Relaxed structures from a DFT study of the etch step (*O)2(*S)SiF + HF(g) + HF(g) → (*O)(*S)SiF2 + *OH + HF(g) (HF breaking the Si-O back bond, with a second HF as the proton's relay; S in place of one of the site's O neighbours) on α-cristobalite SiO2(101) with 4.9 single silanols per nm²

They can include metastable forms and reference structures, such as a clean host or a free molecule. Learned potentials proposed many of the starting structures, and made any amorphous part.

A slab (F3H17O62SSi32), relaxed in r2SCAN+rVV10 with the first 40 atoms held:
115
Lattice="12.8567 0 0 -2.0524 12.6918 0 0 0 25" pbc="T T F"
H 7.08 2.814 6
H 3.353 5.987 6
H -0.375 9.16 6
H 8.755 12.333 6
H 1.73 0.184 6.474
H 10.859 3.357 6.474
H 7.132 6.53 6.474
H 3.405 9.703 6.474
O 5.86 1.102 7.332
O 2.133 4.275 7.332
O 11.262 7.448 7.332
O 7.535 10.621 7.332
Si 6.589 2.542 7.355
Si 2.862 5.715 7.355
Si -0.866 8.888 7.355
Si 8.264 12.061 7.355
Si 2.254 0.295 7.843
O 9.267 0.518 7.774
Si 11.383 3.467 7.843
O 5.539 3.691 7.774
Si 7.656 6.64 7.843
O 1.812 6.864 7.774
Si 3.929 9.813 7.843
O 10.941 10.037 7.774
O 0 2.816 7.898
O 9.129 5.989 7.898
O 5.402 9.162 7.898
O 1.675 12.335 7.898
Si 5.232 0.017 8.345
O 2.383 1.84 8.29
Si 1.505 3.19 8.345
O 11.512 5.013 8.29
Si 10.634 6.363 8.345
O 7.785 8.186 8.29
Si 6.907 9.536 8.345
O 4.058 11.358 8.29
O 7.806 2.577 8.414
O 4.078 5.75 8.414
O 0.351 8.923 8.414
O 9.481 12.096 8.414
Si 1.648 8.059 8.843
Si 9.102 1.715 8.861
O 10.407 2.668 8.864
Si 5.378 4.892 8.855
O 6.677 5.852 8.861
O 2.949 9.021 8.866
Si 10.78 11.238 8.854
O -0.773 12.191 8.863
O 5.192 0.618 9.846
O 1.563 3.922 9.775
O 10.683 7.049 9.802
O 6.921 10.176 9.826
O 1.45 7.413 10.308
O 8.911 1.149 10.38
O 5.216 4.32 10.359
O 10.586 10.679 10.358
O 0.335 2.184 11.21
Si 0.958 3.674 11.24
O 9.148 5.482 11.201
Si 10.003 6.851 11.245
Si 4.543 0.463 11.315
O 5.46 8.573 11.303
Si 6.266 9.979 11.28
O 1.635 11.781 11.413
O -0.152 4.797 11.587
O 9.035 8.094 11.578
O 5.267 11.214 11.584
O 3.604 1.727 11.652
Si 9.566 1.476 11.833
Si 1.942 7.652 11.827
O 11.054 0.869 11.924
Si 5.739 4.544 11.879
Si 11.088 10.884 11.886
O 9.688 3.073 12.053
O 7.215 3.935 12.099
O 3.416 7.038 12.072
O 2.082 9.239 12.086
O -0.335 10.175 12.11
O 5.848 6.127 12.218
O -1.549 12.443 12.244
Si 12.587 1.166 12.315
O 2.139 3.817 12.327
Si 8.753 4.368 12.311
Si 4.944 7.45 12.347
O 5.733 0.431 12.408
O 11.161 6.805 12.372
O 7.419 9.999 12.405
Si 1.207 10.558 12.377
Si -0.385 5.927 12.729
Si 3.381 2.881 12.782
O 0.895 6.918 12.814
Si 8.758 9.166 12.761
Si 4.937 12.208 12.816
O 4.714 3.794 12.875
O 10.005 10.189 12.867
S 8.57 0.678 13.532
O -0.121 1.849 13.784
O 8.996 4.975 13.799
O 5.029 8.058 13.874
O 1.511 10.947 13.94
F 4.519 11.3 14.046
H 0.78 1.865 14.146
H 9.904 4.937 14.132
O -0.751 5.217 14.146
O 2.895 2.262 14.189
H 5.904 8.261 14.233
O 8.404 8.413 14.156
H -0.331 4.374 14.35
H 8.826 7.57 14.348
H 2.017 10.243 14.404
H 3.44 1.587 14.645
H 3.748 8.663 14.617
H 1.921 12.199 14.7
F 2.913 8.932 15.006
F 4.255 0.287 15.206

A slab (F3H17O62SSi32), relaxed in r2SCAN+rVV10 with the first 40 atoms held:
115
Lattice="12.8567 0 0 -2.0524 12.6918 0 0 0 25" pbc="T T F"
H 7.08 2.814 6
H 3.353 5.987 6
H -0.375 9.16 6
H 8.755 12.333 6
H 1.73 0.184 6.474
H 10.859 3.357 6.474
H 7.132 6.53 6.474
H 3.405 9.703 6.474
O 5.86 1.102 7.332
O 2.133 4.275 7.332
O 11.262 7.448 7.332
O 7.535 10.621 7.332
Si 6.589 2.542 7.355
Si 2.862 5.715 7.355
Si -0.866 8.888 7.355
Si 8.264 12.061 7.355
Si 2.254 0.295 7.843
O 9.267 0.518 7.774
Si 11.383 3.467 7.843
O 5.539 3.691 7.774
Si 7.656 6.64 7.843
O 1.812 6.864 7.774
Si 3.929 9.813 7.843
O 10.941 10.037 7.774
O 0 2.816 7.898
O 9.129 5.989 7.898
O 5.402 9.162 7.898
O 1.675 12.335 7.898
Si 5.232 0.017 8.345
O 2.383 1.84 8.29
Si 1.505 3.19 8.345
O 11.512 5.013 8.29
Si 10.634 6.363 8.345
O 7.785 8.186 8.29
Si 6.907 9.536 8.345
O 4.058 11.358 8.29
O 7.806 2.577 8.414
O 4.078 5.75 8.414
O 0.351 8.923 8.414
O 9.481 12.096 8.414
Si 1.642 8.061 8.845
Si 10.78 11.239 8.848
Si 9.1 1.715 8.862
O 10.407 2.666 8.865
Si 5.377 4.894 8.86
O 6.68 5.85 8.861
O 2.952 9.012 8.867
O -0.774 12.192 8.863
O 5.245 0.631 9.835
O 1.58 3.892 9.795
O 10.713 7.043 9.8
O 6.915 10.12 9.857
O 1.375 7.453 10.313
O 10.564 10.673 10.343
O 8.898 1.159 10.383
O 5.213 4.348 10.375
O 0.309 2.14 11.187
O 9.179 5.429 11.152
Si 10.033 6.797 11.228
Si 4.564 0.373 11.273
Si 0.97 3.612 11.254
Si 6.287 9.893 11.325
O 1.704 11.666 11.252
O 5.488 8.49 11.372
O 3.582 1.608 11.612
O -0.124 4.742 11.617
O 9.049 8.029 11.564
O 5.295 11.129 11.651
Si 9.549 1.456 11.842
Si 1.915 7.635 11.824
O 11.033 0.831 11.912
Si 5.717 4.522 11.909
O 3.377 6.965 11.93
Si -1.739 10.859 11.853
O -0.307 10.147 12.014
O 9.68 3.049 12.104
O 7.214 3.946 12.101
O 2.089 9.199 12.183
O -1.547 12.415 12.238
Si 12.567 1.125 12.297
Si 8.755 4.361 12.298
Si 1.225 10.557 12.344
O 5.723 0.355 12.403
O 2.136 3.679 12.373
O 5.771 6.076 12.364
O 11.172 6.748 12.37
Si 4.852 7.406 12.401
O 7.455 9.9 12.451
Si -0.372 5.88 12.746
Si 8.83 9.111 12.736
Si 3.4 2.743 12.756
O 0.898 6.874 12.827
O 10.052 10.15 12.845
Si 4.932 12.151 12.847
O 4.722 3.666 12.854
S 8.55 0.659 13.538
O -0.153 1.812 13.768
O 9.005 5.05 13.757
O 1.429 11.189 13.816
O 4.707 8.038 13.89
H 9.901 4.96 14.116
F 4.511 11.303 14.113
H 0.722 1.746 14.176
O 2.992 2.044 14.167
O -0.756 5.174 14.162
H 8.885 7.354 14.151
O 8.666 8.298 14.16
H 3.444 1.231 14.418
H -0.361 4.317 14.354
H 1.889 10.598 14.441
H 5.47 8.222 14.486
H 3.446 8.762 14.625
H 7.464 8.524 15.077
F 2.71 9.141 15.104
F 6.623 8.609 15.547

A slab (F3H17O62SSi32), relaxed in r2SCAN+rVV10 with the first 40 atoms held:
115
Lattice="12.8567 0 0 -2.0524 12.6918 0 0 0 25" pbc="T T F"
H 7.08 2.814 6
H 3.353 5.987 6
H -0.375 9.16 6
H 8.755 12.333 6
H 1.73 0.184 6.474
H 10.859 3.357 6.474
H 7.132 6.53 6.474
H 3.405 9.703 6.474
O 5.86 1.102 7.332
O 2.133 4.275 7.332
O 11.262 7.448 7.332
O 7.535 10.621 7.332
Si 6.589 2.542 7.355
Si 2.862 5.715 7.355
Si -0.866 8.888 7.355
Si 8.264 12.061 7.355
Si 2.254 0.295 7.843
O 9.267 0.518 7.774
Si 11.383 3.467 7.843
O 5.539 3.691 7.774
Si 7.656 6.64 7.843
O 1.812 6.864 7.774
Si 3.929 9.813 7.843
O 10.941 10.037 7.774
O 0 2.816 7.898
O 9.129 5.989 7.898
O 5.402 9.162 7.898
O 1.675 12.335 7.898
Si 5.232 0.017 8.345
O 2.383 1.84 8.29
Si 1.505 3.19 8.345
O 11.512 5.013 8.29
Si 10.634 6.363 8.345
O 7.785 8.186 8.29
Si 6.907 9.536 8.345
O 4.058 11.358 8.29
O 7.806 2.577 8.414
O 4.078 5.75 8.414
O 0.351 8.923 8.414
O 9.481 12.096 8.414
Si 10.779 11.237 8.849
Si 9.101 1.715 8.854
O 10.407 2.667 8.868
Si 5.377 4.891 8.855
O 6.679 5.848 8.863
Si 1.648 8.065 8.852
O 2.953 9.02 8.864
O -0.774 12.192 8.863
O 5.224 0.638 9.839
O 1.568 3.911 9.782
O 10.656 7.027 9.814
O 6.947 10.157 9.831
O 1.442 7.496 10.348
O 10.567 10.659 10.338
O 8.91 1.134 10.372
O 5.204 4.303 10.352
O 0.296 2.17 11.184
Si 0.958 3.643 11.242
Si 4.558 0.384 11.285
O 9.175 5.458 11.276
Si 10.02 6.838 11.282
O 5.518 8.485 11.287
Si 6.314 9.89 11.283
O 1.76 11.644 11.29
O -0.128 4.776 11.609
O 9.05 8.073 11.635
O 5.274 11.108 11.581
O 3.573 1.596 11.671
Si 9.591 1.451 11.807
Si -1.736 10.861 11.846
O 11.056 0.812 11.919
Si 5.732 4.479 11.876
Si 1.966 7.666 11.871
O 3.44 7.026 12.024
O -0.305 10.137 12.006
O 9.685 3.029 12.081
O 7.214 3.857 12.057
O -1.506 12.426 12.177
Si 12.6 1.124 12.288
O 2.142 3.719 12.334
Si 8.734 4.324 12.34
O 5.831 6.042 12.272
O 2.105 9.226 12.289
O 5.749 0.366 12.4
O 11.209 6.798 12.371
Si 4.971 7.4 12.37
O 7.449 9.957 12.42
Si 1.202 10.57 12.385
Si 3.379 2.778 12.776
O 4.726 3.668 12.847
Si -0.354 5.91 12.751
O 0.941 6.876 12.838
Si 8.815 9.169 12.814
Si 4.929 12.107 12.781
O 10.052 10.205 12.858
S 8.591 0.563 13.509
O -0.116 1.782 13.767
O 8.869 4.831 13.867
O 5.201 7.965 13.875
O 1.203 11.206 13.866
F 4.482 11.223 14.031
H 4.763 8.776 14.146
H 0.772 1.755 14.155
O 2.91 2.173 14.202
H 9.749 5.047 14.202
O -0.727 5.207 14.166
O 8.689 8.507 14.277
H 1.994 11.551 14.291
H -0.33 4.354 14.367
H 7.298 1.855 14.503
H 7.881 8.03 14.487
H 3.481 1.544 14.671
F 6.61 2.192 15.079
H 5.501 1.15 15.304
F 4.759 0.55 15.362

A slab (F2H16O62SSi32), relaxed in r2SCAN+rVV10 with the first 40 atoms held:
113
Lattice="12.8567 0 0 -2.0524 12.6918 0 0 0 25" pbc="T T F"
H 7.08 2.814 6
H 3.353 5.987 6
H -0.375 9.16 6
H 8.755 12.333 6
H 1.73 0.184 6.474
H 10.859 3.357 6.474
H 7.132 6.53 6.474
H 3.405 9.703 6.474
O 5.86 1.102 7.332
O 2.133 4.275 7.332
O 11.262 7.448 7.332
O 7.535 10.621 7.332
Si 6.589 2.542 7.355
Si 2.862 5.715 7.355
Si -0.866 8.888 7.355
Si 8.264 12.061 7.355
Si 2.254 0.295 7.843
O 9.267 0.518 7.774
Si 11.383 3.467 7.843
O 5.539 3.691 7.774
Si 7.656 6.64 7.843
O 1.812 6.864 7.774
Si 3.929 9.813 7.843
O 10.941 10.037 7.774
O 0 2.816 7.898
O 9.129 5.989 7.898
O 5.402 9.162 7.898
O 1.675 12.335 7.898
Si 5.232 0.017 8.345
O 2.383 1.84 8.29
Si 1.505 3.19 8.345
O 11.512 5.013 8.29
Si 10.634 6.363 8.345
O 7.785 8.186 8.29
Si 6.907 9.536 8.345
O 4.058 11.358 8.29
O 7.806 2.577 8.414
O 4.078 5.75 8.414
O 0.351 8.923 8.414
O 9.481 12.096 8.414
Si 5.377 4.892 8.848
Si 10.778 11.239 8.841
Si 9.098 1.708 8.868
O 10.405 2.663 8.866
O 6.679 5.85 8.864
Si 1.652 8.067 8.856
O 2.953 9.026 8.864
O -0.772 12.19 8.865
O 5.236 0.677 9.807
O 1.584 3.877 9.801
O 10.686 7.005 9.821
O 6.87 10.203 9.818
O 5.201 4.296 10.34
O 10.557 10.657 10.327
O 8.9 1.12 10.385
O 1.492 7.518 10.367
O 0.28 2.142 11.199
Si 4.684 0.521 11.305
Si 0.963 3.603 11.257
O 9.232 5.387 11.265
Si 10.074 6.767 11.292
Si 6.449 9.919 11.342
O 5.713 8.483 11.42
O 2.093 11.718 11.544
O 3.515 1.613 11.572
O -0.105 4.752 11.615
O 9.094 7.98 11.67
O -0.119 10.239 11.747
Si 9.583 1.385 11.838
Si -1.615 10.841 11.78
O 11.051 0.727 11.883
Si 5.747 4.456 11.855
Si 2.044 7.668 11.886
O 5.427 11.061 11.917
O 7.224 3.79 12.001
O 3.538 7.068 12.013
O 9.722 2.977 12.08
H 6.416 1.642 12.24
O -1.481 12.399 12.183
O 5.902 0.831 12.329
Si 12.578 1.073 12.279
Si 8.753 4.255 12.317
O 5.877 5.998 12.285
O 7.752 10.052 12.278
O 2.122 3.68 12.388
O 11.269 6.76 12.379
Si 5.07 7.388 12.432
O 2.152 9.211 12.371
Si 1.318 10.595 12.403
Si 3.387 2.738 12.739
O 4.735 3.634 12.814
Si -0.285 5.887 12.76
O 1.022 6.842 12.833
Si 8.99 9.146 12.791
O 10.335 10.042 12.849
Si 5.447 11.693 13.404
S 8.587 0.782 13.643
O -0.167 1.714 13.77
O 8.83 4.79 13.84
O 1.156 11.21 13.899
O 5.261 7.852 13.97
F 4.018 11.709 14.071
H 0.708 1.656 14.177
O 3.016 2.046 14.163
H 9.699 4.974 14.214
O -0.633 5.208 14.193
H 5.291 8.783 14.215
O 8.771 8.565 14.279
H 3.523 1.273 14.435
H -0.218 4.368 14.409
F 6.12 10.602 14.371
H 7.987 8.037 14.453
H 0.793 10.649 14.587
